Relaxed point defects in TePr4O5 (P-3m1)

Each is one defect in a periodic cell, named by the atoms that it adds and removes. Nearby atoms may have rearranged, and its site needn't be the most stable one. Unless it was free, the lattice is the bulk crystal's, which may come from another functional.

Pr in place of one O atom (O34Pr29Te7, charge -3), loosely relaxed in r2SCAN:
70
Lattice="-8.0162 -6.9422 0 -10.0203 3.4711 0 0 0 -13.4969" pbc="T T T"
Te -12.014 0.007 -13.459
Te -14.032 -3.472 -13.445
Te -5.872 -3.383 -13.374
Te -8.036 0.034 -13.404
Te -4.018 -0.003 -13.441
Te -10.025 3.347 -13.365
Te -10.194 -3.369 -13.318
Pr -12.027 -4.652 -11.11
Pr -8.016 -4.636 -11.098
Pr -14.006 -1.173 -11.116
Pr -2.031 -1.162 -11.124
Pr -10.005 -1.123 -11.107
Pr -6.05 -1.14 -11.13
Pr -7.997 2.337 -11.138
O -10.007 -5.793 -10.501
O -16.032 -2.284 -10.5
O -12.015 -2.335 -10.514
O -8.031 -2.342 -10.506
O -4.041 -2.325 -10.532
O -10.04 1.18 -10.521
O -6.008 1.155 -10.521
O -6.059 -1.158 -8.761
O -7.995 2.346 -8.774
O -12.004 -4.667 -8.737
O -8.02 -4.637 -8.733
O -14.012 -1.172 -8.734
O -10.003 -1.155 -8.742
O -2.037 -1.161 -8.737
Pr -4.065 -2.312 -8.158
Pr -9.997 1.187 -8.155
Pr -9.987 -5.796 -8.09
Pr -16.045 -2.303 -8.085
Pr -11.994 -2.341 -8.144
Pr -8.031 -2.346 -8.075
Pr -6.023 1.154 -8.138
O -13.97 -3.496 -6.813
O -10.089 -3.441 -6.824
O -5.934 -3.434 -6.833
O -4.094 -0.072 -6.804
O -8.042 0.099 -6.818
O -10.008 3.359 -6.848
O -11.993 -0.017 -6.745
Pr -12.04 -4.603 -5.369
Pr -13.993 -1.165 -5.373
Pr -2.016 -1.229 -5.371
Pr -10.035 -1.106 -5.317
Pr -5.967 -1.13 -5.322
Pr -8.02 2.245 -5.332
Pr -8.025 -4.617 -5.12
O -10.081 -5.858 -4.913
O -15.984 -2.332 -4.895
O -8.015 -2.265 -4.937
O -3.999 -2.372 -4.798
O -12.015 -2.336 -4.8
O -10.054 1.205 -4.779
O -5.984 1.179 -4.829
O -12.136 -4.674 -3.011
O -2.08 -1.281 -3.012
O -13.881 -1.231 -3.008
O -10.213 -1.053 -2.968
O -5.759 -1.105 -2.975
O -7.926 2.391 -2.987
Pr -10.255 -5.971 -2.486
Pr -8.011 -1.838 -2.517
Pr -15.837 -2.367 -2.434
Pr -11.941 -2.415 -2.363
Pr -4.014 -2.443 -2.352
Pr -9.927 1.221 -2.376
Pr -6.112 1.102 -2.346
Pr -8.078 -4.537 -1.419

Pr in place of one O atom (O34Pr29Te7, charge +2, atomic moments summing to 0.5 μB), loosely relaxed in r2SCAN:
70
Lattice="-8.0162 -6.9422 0 -10.0203 3.4711 0 0 0 -13.4969" pbc="T T T"
Te -14.022 -3.474 -13.475
Te -8.043 0.014 -13.475
Te -4.004 -0.014 -13.488
Te -5.717 -3.351 -13.42
Te -10.279 -3.327 -13.422
Te -10.013 3.223 -13.403
Pr -12.039 -4.66 -11.124
Pr -13.982 -1.199 -11.111
Pr -2.047 -1.182 -11.13
Pr -10.009 -1.114 -11.118
Pr -6.023 -1.135 -11.115
Pr -7.988 2.309 -11.118
Pr -8.014 -4.63 -11.042
O -10.007 -5.794 -10.56
O -16.033 -2.305 -10.547
O -11.992 -2.331 -10.544
O -8.018 -2.323 -10.55
O -4.028 -2.342 -10.546
O -6.012 1.149 -10.536
O -10.026 1.182 -10.549
O -12.022 -4.642 -8.761
O -8.016 -4.627 -8.763
O -2.03 -1.166 -8.752
O -14.012 -1.179 -8.73
O -6.012 -1.164 -8.738
O -10.011 -1.138 -8.742
O -8.015 2.32 -8.748
Pr -10.021 -5.79 -8.155
Pr -12 -2.339 -8.172
Pr -4.014 -2.33 -8.174
Pr -10.025 1.178 -8.178
Pr -6.01 1.159 -8.155
Pr -16.035 -2.316 -8.147
Pr -8.018 -2.315 -8.144
O -8.049 -6.897 -6.776
O -14.012 -3.507 -6.758
O -9.996 -3.48 -6.776
O -6.053 -3.515 -6.758
O -8.008 0.032 -6.758
O -12.009 -0.005 -6.75
O -4.01 0.011 -6.75
Pr -12.054 -4.621 -5.363
Pr -14.016 -1.158 -5.401
Pr -2.006 -1.151 -5.396
Pr -10.064 -1.124 -5.413
Pr -5.983 -1.137 -5.384
Pr -8.003 2.261 -5.382
Pr -8.012 -4.623 -5.332
O -16.021 -2.342 -4.758
O -12.021 -2.316 -4.785
O -8.025 -2.279 -4.772
O -4.01 -2.328 -4.806
O -10.031 1.185 -4.788
O -10.026 -5.774 -4.735
O -6.006 1.143 -4.744
O -12.1 -4.613 -2.965
O -13.973 -1.163 -3.01
O -2.059 -1.193 -3.003
O -10.08 -1.058 -3.019
O -5.956 -1.133 -2.989
O -7.995 2.218 -2.984
Pr -15.768 -2.521 -2.453
Pr -8.061 -1.966 -2.485
Pr -10.248 -5.9 -2.427
Pr -12.007 -2.306 -2.401
Pr -4.006 -2.346 -2.421
Pr -10.064 1.207 -2.399
Pr -6.003 1.133 -2.311
Pr -7.993 -4.578 -0.986
Te -12.029 -0.001 -0.02

Pr in place of one O atom (O34Pr29Te7, charge +4, atomic moments summing to 0.6 μB), loosely relaxed in r2SCAN:
70
Lattice="-8.0162 -6.9422 0 -10.0203 3.4711 0 0 0 -13.4969" pbc="T T T"
Te -14.05 -3.43 -13.407
Te -12.03 -0.004 -13.416
Te -8.041 -0.038 -13.409
Te -3.973 -0.001 -13.415
Pr -8.015 -4.625 -11.967
Pr -11.977 -4.649 -11.154
Pr -6.054 -1.185 -11.15
Pr -14.041 -1.184 -11.104
Pr -9.993 -1.153 -11.106
Pr -2.023 -1.132 -11.111
Pr -8.026 2.364 -11.149
O -6.008 1.154 -10.583
O -4.062 -2.367 -10.525
O -11.952 -2.336 -10.525
O -10.04 1.228 -10.522
O -9.765 -5.69 -10.352
O -8.063 -2.587 -10.352
O -16.24 -2.14 -10.346
Pr -8.013 -4.631 -9.038
O -12.06 -4.666 -8.771
O -6.026 -1.109 -8.765
O -7.975 2.299 -8.764
O -2.17 -1.254 -8.676
O -13.859 -1.248 -8.664
O -10.024 -0.969 -8.667
Pr -11.839 -2.39 -8.196
Pr -4.161 -2.44 -8.197
Pr -6.013 1.159 -8.209
Pr -10.058 1.349 -8.195
Pr -10.462 -6.052 -7.844
Pr -15.581 -2.564 -7.843
Pr -8.025 -1.8 -7.841
O -8.035 -6.474 -7.308
O -9.602 -3.699 -7.316
O -6.413 -3.72 -7.304
O -13.884 -3.626 -6.658
O -4.211 -0.04 -6.65
O -7.959 0.198 -6.648
O -12.023 0.009 -6.477
Pr -8.015 -4.626 -5.45
Pr -2.129 -1.288 -5.224
Pr -13.85 -1.195 -5.229
Pr -10.074 -0.976 -5.226
Pr -12.123 -4.675 -5.148
Pr -6.004 -1.043 -5.148
Pr -7.927 2.252 -5.149
O -15.981 -2.323 -4.954
O -10.051 -5.823 -4.943
O -8.036 -2.263 -4.948
O -11.91 -2.378 -4.709
O -4.124 -2.378 -4.705
O -10.021 1.292 -4.697
O -6.013 1.161 -4.484
O -8.015 -4.628 -3
O -13.998 -1.186 -2.923
O -2.046 -1.168 -2.917
O -10.012 -1.116 -2.921
O -12.01 -4.647 -2.834
O -6.039 -1.156 -2.833
O -8.005 2.336 -2.833
Pr -9.996 -5.788 -2.328
Pr -16.045 -2.293 -2.328
Pr -12.024 -2.309 -2.256
Pr -8.034 -2.338 -2.329
Pr -4.007 -2.318 -2.257
Pr -10.024 1.156 -2.25
Pr -6.013 1.158 -2.081
Te -10.153 -3.385 -0.086
Te -5.869 -3.396 -0.089
Te -10.024 3.314 -0.086

Pr in place of one O atom (O34Pr29Te7, charge -2, atomic moments summing to 0.5 μB), loosely relaxed in r2SCAN:
70
Lattice="-8.0162 -6.9422 0 -10.0203 3.4711 0 0 0 -13.4969" pbc="T T T"
Te -14.026 -3.472 -13.458
Te -12.014 0.005 -13.47
Te -4.019 -0.013 -13.45
Te -5.861 -3.387 -13.363
Te -8.038 0.029 -13.414
Te -10.027 3.344 -13.377
Te -10.19 -3.371 -13.328
Pr -12.027 -4.661 -11.117
Pr -8.018 -4.623 -11.092
Pr -14.003 -1.179 -11.12
Pr -2.032 -1.163 -11.132
Pr -10.012 -1.126 -11.111
Pr -6.04 -1.142 -11.13
Pr -7.998 2.339 -11.137
O -10.003 -5.796 -10.511
O -16.034 -2.284 -10.514
O -12.01 -2.34 -10.526
O -8.031 -2.326 -10.511
O -4.032 -2.329 -10.541
O -10.022 1.185 -10.538
O -6.016 1.156 -10.53
O -6.05 -1.16 -8.762
O -7.997 2.35 -8.773
O -12.009 -4.669 -8.743
O -8.019 -4.628 -8.74
O -14.014 -1.178 -8.739
O -10.012 -1.151 -8.742
O -2.027 -1.163 -8.749
Pr -12.001 -2.348 -8.157
Pr -4.047 -2.316 -8.169
Pr -9.997 1.188 -8.168
Pr -9.987 -5.797 -8.096
Pr -16.048 -2.294 -8.096
Pr -8.028 -2.335 -8.084
Pr -6.026 1.151 -8.148
O -13.974 -3.503 -6.796
O -10.082 -3.445 -6.806
O -5.939 -3.43 -6.817
O -4.075 -0.078 -6.795
O -8.038 0.098 -6.819
O -10.021 3.379 -6.833
O -12.001 -0.011 -6.741
Pr -12.057 -4.61 -5.362
Pr -13.993 -1.163 -5.371
Pr -2.005 -1.222 -5.366
Pr -8.02 2.269 -5.35
Pr -5.94 -1.151 -5.338
Pr -10.063 -1.122 -5.343
Pr -8.031 -4.602 -5.126
O -10.087 -5.849 -4.884
O -15.989 -2.332 -4.883
O -8.014 -2.228 -4.917
O -3.99 -2.368 -4.78
O -12.015 -2.341 -4.79
O -10.028 1.189 -4.77
O -6.01 1.155 -4.804
O -12.15 -4.661 -2.993
O -2.079 -1.273 -2.997
O -13.883 -1.233 -3.002
O -5.794 -1.096 -2.978
O -10.184 -1.033 -2.986
O -7.949 2.331 -2.989
Pr -10.249 -5.951 -2.472
Pr -8.014 -1.883 -2.499
Pr -15.836 -2.394 -2.444
Pr -11.93 -2.391 -2.354
Pr -9.98 1.236 -2.366
Pr -4.029 -2.442 -2.346
Pr -6.076 1.112 -2.328
Pr -8.064 -4.536 -1.402

Pr in place of one Te atom (O35Pr29Te6, charge +1, atomic moments summing to 1.1 μB), relaxed in r2SCAN:
70
Lattice="-8.0162 -6.9422 0 -10.0203 3.4711 0 0 0 -13.4969" pbc="T T T"
Te -9.939 -3.643 -13.49
Te -8.114 0.216 -13.49
Pr -12.034 -4.639 -11.175
Pr -14.04 -1.151 -11.165
Pr -10.023 -1.159 -11.151
Pr -6.023 -1.152 -11.235
Pr -8.032 -4.626 -10.961
Pr -1.988 -1.162 -11.035
Pr -8.019 2.318 -10.909
O -12.038 -2.319 -10.607
O -8.021 -2.273 -10.556
O -4.05 -2.332 -10.588
O -10.051 -5.792 -10.48
O -5.992 1.143 -10.548
O -16.022 -2.285 -10.426
O -10.011 1.115 -10.436
O -6.013 -1.144 -8.871
O -12.023 -4.625 -8.793
O -14.023 -1.159 -8.763
O -10.038 -1.177 -8.751
O -2.033 -1.2 -8.7
O -8.038 -4.602 -8.608
O -8.003 2.329 -8.547
Pr -12.037 -2.336 -8.194
Pr -4.085 -2.322 -8.189
Pr -7.982 -2.225 -8.164
Pr -5.937 1.104 -8.154
Pr -10.064 -5.826 -8.11
Pr -16.011 -2.252 -8.062
Pr -10.058 1.12 -8.081
O -5.987 -3.348 -6.82
O -7.944 -0.081 -6.776
O -4.062 -0.029 -6.821
O -0.14 -0.017 -6.754
O -13.886 -3.449 -6.718
O -10.097 -3.433 -6.663
O -12.051 -0.062 -6.708
Pr -8.097 -4.6 -5.426
Pr -2.03 -1.171 -5.388
Pr -7.977 2.271 -5.443
Pr -12.068 -4.557 -5.318
Pr -10.04 -1.235 -5.333
Pr -6.021 -1.173 -5.308
Pr -13.936 -1.123 -5.35
O -16.035 -2.299 -4.975
O -10.002 1.131 -4.873
O -10.073 -5.79 -4.813
O -8.017 -2.313 -4.732
O -4.026 -2.31 -4.718
O -6.003 1.139 -4.748
O -12.024 -2.3 -4.632
O -8.036 -4.598 -3.071
O -7.981 2.308 -3.087
O -2.021 -1.186 -3.017
O -14.004 -1.142 -2.958
O -12.059 -4.604 -2.917
O -10.021 -1.19 -2.938
O -6.03 -1.16 -2.894
Pr -16.045 -2.307 -2.608
Pr -10.022 -5.803 -2.477
Pr -10.017 1.162 -2.521
Pr -12.03 -2.309 -2.267
Pr -8.034 -2.321 -2.344
Pr -4.018 -2.325 -2.329
Pr -6.017 1.162 -2.347
Te -6.146 -3.661 -0.024
Te -14.265 -3.452 -0.004
Pr -17.683 -3.413 -0.002
Te -3.856 -0.023 -0.014
Te -11.927 0.142 -0.004

Pr in place of one Te atom (O35Pr29Te6, charge +3, atomic moments summing to 1 μB), relaxed in r2SCAN:
70
Lattice="-8.0162 -6.9422 0 -10.0203 3.4711 0 0 0 -13.4969" pbc="T T T"
Te -9.949 -3.609 -13.481
Pr -17.246 -3.473 -13.489
Te -8.139 0.236 -13.48
Pr -12.013 -4.644 -11.176
Pr -14.052 -1.171 -11.181
Pr -6.011 -1.15 -11.217
Pr -2.032 -1.18 -11.062
Pr -10.05 -1.142 -11.148
Pr -8.07 -4.54 -10.969
Pr -7.963 2.244 -10.809
O -16.131 -2.358 -10.566
O -12.047 -2.318 -10.619
O -8.03 -2.256 -10.562
O -4.042 -2.345 -10.602
O -10.001 -5.809 -10.539
O -5.968 1.129 -10.523
O -10.02 1.159 -10.463
O -6.005 -1.145 -8.867
O -11.996 -4.636 -8.81
O -14.083 -1.195 -8.815
O -10.049 -1.16 -8.758
O -8.041 -4.577 -8.656
O -2.059 -1.192 -8.731
O -8.003 2.312 -8.514
Pr -12.055 -2.344 -8.209
Pr -4.093 -2.346 -8.191
Pr -7.981 -2.207 -8.153
Pr -10.051 -5.823 -8.139
Pr -16.051 -2.247 -8.076
Pr -10.112 1.119 -8.083
Pr -5.899 1.098 -8.112
O -5.986 -3.366 -6.83
O -12.087 -0.063 -6.757
O -4.067 -0.005 -6.789
O -0.147 0.013 -6.754
O -13.87 -3.456 -6.732
O -10.079 -3.444 -6.662
O -7.947 -0.097 -6.742
Pr -8.122 -4.61 -5.411
Pr -10.023 -1.258 -5.36
Pr -13.912 -1.105 -5.384
Pr -2.057 -1.13 -5.372
Pr -8.015 2.265 -5.432
Pr -12.079 -4.558 -5.311
Pr -6.033 -1.166 -5.291
O -16.018 -2.301 -4.984
O -10.031 1.121 -4.871
O -10.085 -5.778 -4.761
O -8.014 -2.339 -4.71
O -4.021 -2.291 -4.709
O -6.061 1.17 -4.702
O -12.015 -2.299 -4.642
O -8.027 -4.64 -3.021
O -10.012 -1.189 -2.953
O -2.004 -1.157 -2.978
O -13.982 -1.12 -2.977
O -12.06 -4.614 -2.903
O -6.04 -1.153 -2.874
O -8.102 2.366 -2.95
Pr -15.977 -2.24 -2.686
Pr -10.069 1.088 -2.55
Pr -10.056 -5.781 -2.434
Pr -12.018 -2.309 -2.291
Pr -8.029 -2.333 -2.343
Pr -4.013 -2.301 -2.329
Pr -6.036 1.164 -2.331
Te -6.147 -3.695 -0.027
Te -14.137 -3.465 -0.004
Te -3.909 -0.015 -0.008
Te -11.939 0.141 -0.011

Pr in place of one Te atom (O35Pr29Te6, charge +5), loosely relaxed in r2SCAN:
70
Lattice="-8.0162 -6.9422 0 -10.0203 3.4711 0 0 0 -13.4969" pbc="T T T"
Te -6.073 -3.599 -13.474
Te -14.261 -3.489 -13.474
Te -3.859 -0.024 -13.482
Te -11.822 0.217 -13.451
Te -8.156 0.164 -13.437
O -10 3.111 -11.753
Pr -9.979 -1.448 -11.323
Pr -6.029 -1.22 -11.184
Pr -13.988 -1.135 -11.158
Pr -12.072 -4.666 -11.117
Pr -7.983 -4.813 -11.023
Pr -2.142 -1.065 -10.945
Pr -7.871 2.373 -10.91
O -12.013 -2.367 -10.65
O -8.004 -2.444 -10.615
O -15.895 -2.316 -10.459
O -4.048 -2.334 -10.534
O -5.979 1.075 -10.512
O -10.122 -5.756 -10.439
O -10.012 -0.92 -9.056
O -13.975 -1.177 -8.779
O -6.005 -1.214 -8.833
O -7.999 -4.707 -8.696
O -12.083 -4.62 -8.684
O -1.897 -1.213 -8.66
O -8.112 2.21 -8.651
Pr -11.953 -2.253 -8.254
Pr -8.009 -2.305 -8.229
Pr -10.058 -5.722 -8.082
Pr -4.053 -2.368 -8.139
Pr -15.953 -2.277 -8.083
Pr -6.011 1.025 -8.127
Pr -10.026 1.039 -7.728
O -9.974 -3.339 -6.862
O -5.93 -3.475 -6.768
O -8.017 -0.275 -6.772
O -12.017 -0.184 -6.771
O -4.075 -0.048 -6.702
O -14.124 -3.515 -6.632
O -7.996 -6.909 -6.533
Pr -7.974 -4.697 -5.318
Pr -12.241 -4.624 -5.339
Pr -9.965 -1.457 -5.331
Pr -13.896 -1.1 -5.316
Pr -2.079 -1.036 -5.34
Pr -8.004 2.447 -5.301
Pr -6.042 -1.215 -5.249
O -10.039 1.014 -5.011
O -10.13 -5.689 -4.805
O -15.937 -2.238 -4.708
O -7.952 -2.452 -4.597
O -12.032 -2.394 -4.637
O -3.951 -2.267 -4.632
O -6.156 1.124 -4.632
O -8.021 -4.797 -2.853
O -12.179 -4.646 -2.915
O -10 -1.378 -2.924
O -13.91 -1.087 -2.886
O -1.833 -1.088 -2.871
O -6.021 -1.179 -2.812
Pr -10.054 0.881 -2.764
O -8.257 2.387 -2.777
Pr -10.173 -5.702 -2.489
Pr -15.882 -2.184 -2.43
Pr -12.038 -2.379 -2.259
Pr -3.98 -2.27 -2.26
Pr -6.099 1.124 -2.267
Pr -7.983 -2.433 -2.247
Pr -9.909 2.862 -0.33
Te -9.953 -3.744 -0.002

Pr in place of one Te atom (O35Pr29Te6, charge -1), loosely relaxed in r2SCAN:
70
Lattice="-8.0162 -6.9422 0 -10.0203 3.4711 0 0 0 -13.4969" pbc="T T T"
Te -9.939 -3.629 -13.484
Te -8.099 0.175 -13.485
Pr -12.048 -4.639 -11.156
Pr -10.021 -1.18 -11.15
Pr -6.022 -1.157 -11.214
Pr -14.043 -1.147 -11.158
Pr -1.918 -1.12 -11.101
Pr -8.045 -4.668 -10.943
Pr -8.057 2.322 -10.943
O -12.043 -2.322 -10.586
O -4.066 -2.34 -10.589
O -10.105 -5.772 -10.453
O -8.024 -2.265 -10.536
O -5.984 1.13 -10.534
O -16.003 -2.274 -10.411
O -10.017 1.063 -10.446
O -12.042 -4.623 -8.755
O -14.019 -1.16 -8.754
O -2.027 -1.201 -8.764
O -6.019 -1.15 -8.842
O -10.045 -1.192 -8.745
O -8.036 -4.625 -8.557
O -8.005 2.333 -8.562
Pr -12.041 -2.331 -8.172
Pr -4.062 -2.323 -8.203
Pr -8.003 -2.234 -8.159
Pr -5.959 1.106 -8.155
Pr -10.076 -5.857 -8.102
Pr -10.063 1.129 -8.098
Pr -16.002 -2.274 -8.048
O -5.972 -3.346 -6.795
O -7.975 -0.058 -6.795
O -4.038 -0.064 -6.841
O -0.165 -0.108 -6.78
O -13.908 -3.437 -6.72
O -10.103 -3.414 -6.671
O -12.058 -0.04 -6.716
Pr -8.087 -4.575 -5.436
Pr -2.024 -1.19 -5.359
Pr -7.983 2.263 -5.442
Pr -12.047 -4.555 -5.315
Pr -10.05 -1.203 -5.311
Pr -6.003 -1.18 -5.323
Pr -13.993 -1.143 -5.305
O -16.09 -2.323 -5.024
O -10.064 -5.804 -4.832
O -8.016 -2.269 -4.77
O -10.019 1.131 -4.824
O -5.963 1.129 -4.802
O -12.03 -2.295 -4.654
O -4.034 -2.32 -4.713
O -8.103 -4.512 -3.136
O -7.945 2.2 -3.147
O -2.053 -1.203 -2.992
O -12.034 -4.607 -2.933
O -10.024 -1.195 -2.931
O -13.97 -1.132 -2.948
O -6.031 -1.14 -2.915
Pr -9.959 -5.826 -2.455
Pr -16.159 -2.374 -2.533
Pr -10.011 1.23 -2.456
Pr -8.037 -2.303 -2.362
Pr -5.998 1.173 -2.375
Pr -4.043 -2.355 -2.324
Pr -12.042 -2.315 -2.283
Te -6.127 -3.599 -0.017
Te -14.191 -3.448 -0.009
Pr -17.417 -3.145 -0.012
Te -3.906 -0.024 -0.016
Te -11.965 0.078 -0.001

Pr in place of one Te atom (O35Pr29Te6, charge -3), loosely relaxed in r2SCAN:
70
Lattice="-8.0162 -6.9422 0 -10.0203 3.4711 0 0 0 -13.4969" pbc="T T T"
Te -9.935 -3.658 -13.47
Te -6.129 -3.618 -13.493
Te -3.88 -0.02 -13.492
Te -11.936 0.09 -13.488
Te -8.109 0.23 -13.479
Pr -12.053 -4.64 -11.154
Pr -14.04 -1.132 -11.155
Pr -6.029 -1.149 -11.209
Pr -10.012 -1.182 -11.138
Pr -1.903 -1.108 -11.094
Pr -8.015 -4.68 -10.934
Pr -8.066 2.346 -10.906
O -12.039 -2.32 -10.592
O -4.069 -2.326 -10.589
O -10.096 -5.762 -10.455
O -8.026 -2.273 -10.525
O -5.997 1.148 -10.523
O -15.98 -2.27 -10.392
O -10.009 1.057 -10.423
O -6.024 -1.127 -8.867
O -12.046 -4.628 -8.781
O -2.01 -1.189 -8.774
O -14.007 -1.144 -8.768
O -10.032 -1.199 -8.748
O -8.02 -4.634 -8.541
O -8.019 2.348 -8.503
Pr -12.038 -2.331 -8.176
Pr -4.052 -2.294 -8.194
Pr -10.088 -5.846 -8.088
Pr -7.974 -2.249 -8.133
Pr -10.082 1.107 -8.062
Pr -5.972 1.12 -8.123
Pr -15.963 -2.242 -7.988
O -5.931 -3.257 -6.863
O -4.056 -0.066 -6.888
O -13.833 -3.415 -6.779
O -7.968 -0.103 -6.808
O -0.208 -0.098 -6.77
O -12.072 -0.041 -6.776
O -10.131 -3.435 -6.699
Pr -8.117 -4.709 -5.382
Pr -8.092 2.308 -5.402
Pr -12.089 -4.524 -5.303
O -15.991 -2.247 -5.259
Pr -10.006 -1.265 -5.304
Pr -6.003 -1.18 -5.32
Pr -13.947 -1.1 -5.304
Pr -1.958 -1.147 -5.297
O -10.191 -5.777 -4.873
O -10.037 1.012 -4.915
O -7.988 -2.303 -4.773
O -5.971 1.127 -4.825
O -4.033 -2.305 -4.704
O -12.022 -2.273 -4.641
O -8.138 -4.433 -3.089
O -7.879 2.1 -3.115
O -12.05 -4.578 -2.919
O -2.138 -1.261 -2.926
O -14.002 -1.158 -2.946
O -10.023 -1.2 -2.924
O -6.028 -1.158 -2.907
Pr -16.295 -2.474 -2.607
Pr -9.912 -5.872 -2.481
Pr -10.018 1.298 -2.507
Pr -5.964 1.148 -2.372
Pr -4.07 -2.388 -2.31
Pr -12.044 -2.305 -2.277
Pr -8.051 -2.279 -2.346
Te -14.193 -3.447 0
Pr -17.374 -3.149 -0.001

Pr in place of one Te atom (O35Pr29Te6, charge +2, atomic moments summing to 1.6 μB), relaxed in r2SCAN:
70
Lattice="-8.0162 -6.9422 0 -10.0203 3.4711 0 0 0 -13.4969" pbc="T T T"
Te -9.93 -3.636 -13.483
Pr -17.554 -3.361 -13.488
Te -8.12 0.215 -13.482
Pr -12.021 -4.64 -11.178
Pr -14.052 -1.166 -11.176
Pr -6.018 -1.153 -11.232
Pr -10.035 -1.147 -11.16
Pr -8.051 -4.57 -10.96
Pr -2.024 -1.178 -11.046
Pr -7.977 2.269 -10.894
O -12.042 -2.319 -10.622
O -8.026 -2.262 -10.561
O -4.043 -2.338 -10.596
O -10.021 -5.803 -10.509
O -16.081 -2.332 -10.492
O -5.981 1.139 -10.542
O -10.016 1.151 -10.467
O -6.011 -1.146 -8.876
O -12.008 -4.631 -8.805
O -14.053 -1.178 -8.794
O -10.043 -1.161 -8.769
O -2.043 -1.199 -8.716
O -8.039 -4.59 -8.624
O -7.997 2.312 -8.554
Pr -12.042 -2.335 -8.207
Pr -4.091 -2.334 -8.188
Pr -7.986 -2.214 -8.157
Pr -10.057 -5.825 -8.122
Pr -16.029 -2.265 -8.083
Pr -10.073 1.124 -8.093
Pr -5.92 1.098 -8.137
O -5.982 -3.354 -6.817
O -7.946 -0.093 -6.76
O -4.066 -0.025 -6.812
O -0.129 -0.009 -6.756
O -13.884 -3.45 -6.726
O -10.093 -3.428 -6.668
O -12.066 -0.066 -6.728
Pr -8.097 -4.608 -5.413
Pr -2.033 -1.161 -5.377
Pr -13.93 -1.117 -5.364
Pr -7.994 2.27 -5.429
Pr -12.074 -4.554 -5.319
Pr -10.035 -1.244 -5.337
Pr -6.024 -1.173 -5.297
O -16.025 -2.297 -4.958
O -10.013 1.124 -4.862
O -10.078 -5.784 -4.797
O -8.016 -2.332 -4.712
O -4.016 -2.303 -4.706
O -6.024 1.15 -4.73
O -12.023 -2.299 -4.626
O -8.032 -4.636 -3.036
O -2.002 -1.169 -2.992
O -14.006 -1.138 -2.962
O -8.026 2.334 -3.043
O -12.06 -4.609 -2.912
O -10.019 -1.19 -2.932
O -6.032 -1.159 -2.881
Pr -16.001 -2.277 -2.622
Pr -10.053 -5.79 -2.466
Pr -10.027 1.125 -2.515
Pr -12.026 -2.311 -2.271
Pr -8.03 -2.33 -2.336
Pr -4.013 -2.312 -2.327
Pr -6.029 1.161 -2.341
Te -6.144 -3.652 -0.019
Te -14.231 -3.46 -0.004
Te -3.873 -0.023 -0.006
Te -11.936 0.138 -0.001

Pr in place of one Te atom (O35Pr29Te6, charge +4, atomic moments summing to 0.4 μB), relaxed in r2SCAN:
70
Lattice="-8.0162 -6.9422 0 -10.0203 3.4711 0 0 0 -13.4969" pbc="T T T"
Te -9.974 -3.671 -13.485
Te -6.064 -3.57 -13.479
Te -14.255 -3.483 -13.473
Te -3.818 -0.018 -13.475
Te -11.836 0.185 -13.479
Te -8.158 0.154 -13.477
O -10.012 3.254 -11.839
Pr -9.985 -1.35 -11.216
Pr -6.015 -1.207 -11.181
Pr -12.07 -4.666 -11.113
Pr -13.998 -1.145 -11.141
Pr -7.992 -4.787 -11.034
Pr -2.056 -1.103 -10.915
Pr -7.956 2.341 -10.919
O -12.021 -2.358 -10.614
O -7.993 -2.403 -10.595
O -4.018 -2.33 -10.532
O -6.007 1.089 -10.525
O -10.11 -5.762 -10.427
O -15.921 -2.316 -10.45
O -10.012 -1.114 -8.882
O -13.995 -1.18 -8.766
O -5.99 -1.214 -8.836
O -8 -4.699 -8.696
O -12.083 -4.639 -8.692
O -1.933 -1.19 -8.59
O -8.092 2.237 -8.615
Pr -12.003 -2.303 -8.216
Pr -7.979 -2.329 -8.205
Pr -10.057 -5.717 -8.079
Pr -4.05 -2.369 -8.139
Pr -15.971 -2.289 -8.089
Pr -6.016 1.029 -8.138
Pr -10.023 0.996 -7.861
O -5.93 -3.461 -6.758
O -9.977 -3.418 -6.794
O -12.037 -0.178 -6.768
O -7.982 -0.249 -6.785
O -4.106 -0.027 -6.686
O -14.091 -3.511 -6.64
O -7.992 -6.894 -6.528
Pr -9.972 -1.452 -5.368
Pr -2.043 -1.061 -5.363
Pr -7.986 -4.699 -5.318
Pr -12.23 -4.64 -5.336
Pr -6.028 -1.199 -5.255
Pr -13.902 -1.099 -5.325
Pr -8.018 2.43 -5.335
O -10.031 1.008 -5.004
O -10.126 -5.719 -4.792
O -12.032 -2.39 -4.659
O -15.936 -2.249 -4.722
O -7.951 -2.441 -4.619
O -3.935 -2.261 -4.642
O -6.162 1.134 -4.626
O -10 -1.386 -2.965
O -8.022 -4.792 -2.856
O -12.171 -4.645 -2.919
O -13.919 -1.091 -2.904
O -1.809 -1.09 -2.865
O -6.009 -1.176 -2.824
Pr -10.035 0.868 -2.756
O -8.252 2.389 -2.803
Pr -10.171 -5.702 -2.484
Pr -15.888 -2.192 -2.439
Pr -12.037 -2.373 -2.278
Pr -7.982 -2.42 -2.265
Pr -3.968 -2.273 -2.274
Pr -6.1 1.126 -2.269
Pr -9.976 2.858 -0.38
